Relaxed structures: Ba2Ca2As2O

In Ba2Ca2As2O, every Ca atom was replaced by Mg, Zn, Cd or Pb. Each began in the structure of Ba2Ca2As2O, and the atoms and the lattice relaxed within its symmetry.

Ba2Cd2As2O (I4/mmm), unstable to distortion according to a learned potential, relaxed in PBEsol (VASP):
{"group": "I4/mmm", "cell": {"a": 4.641, "c": 16.321}, "sites": [["As", "4e", 0, 0, 0.3813], ["Ba", "4e", 0, 0, 0.1592], ["Cd", "4c", 0, 0.5, 0], ["O", "2a", 0, 0, 0]]}

Ba2Pb2As2O (I4/mmm), unstable to distortion according to a learned potential, relaxed in PBEsol (VASP):
{"group": "I4/mmm", "cell": {"a": 4.904, "c": 16.461}, "sites": [["As", "4e", 0, 0, 0.3678], ["Ba", "4e", 0, 0, 0.1638], ["O", "2a", 0, 0, 0], ["Pb", "4c", 0, 0.5, 0]]}

Ba2Pb2As2O (I4/mmm), held on the lattice of Ba2Ca2As2O, relaxed in r2SCAN (VASP):
{"group": "I4/mmm", "cell": {"a": 4.719, "c": 16.991}, "sites": [["As", "4e", 0, 0, 0.3663], ["Ba", "4e", 0, 0, 0.1657], ["O", "2a", 0, 0, 0], ["Pb", "4c", 0, 0.5, 0]]}

Ba2Pb2As2O (I4/mmm), held on the lattice of Ba2Ca2As2O, relaxed in PBEsol (VASP):
{"group": "I4/mmm", "cell": {"a": 4.668, "c": 16.802}, "sites": [["As", "4e", 0, 0, 0.3665], ["Ba", "4e", 0, 0, 0.1655], ["O", "2a", 0, 0, 0], ["Pb", "4c", 0, 0.5, 0]]}
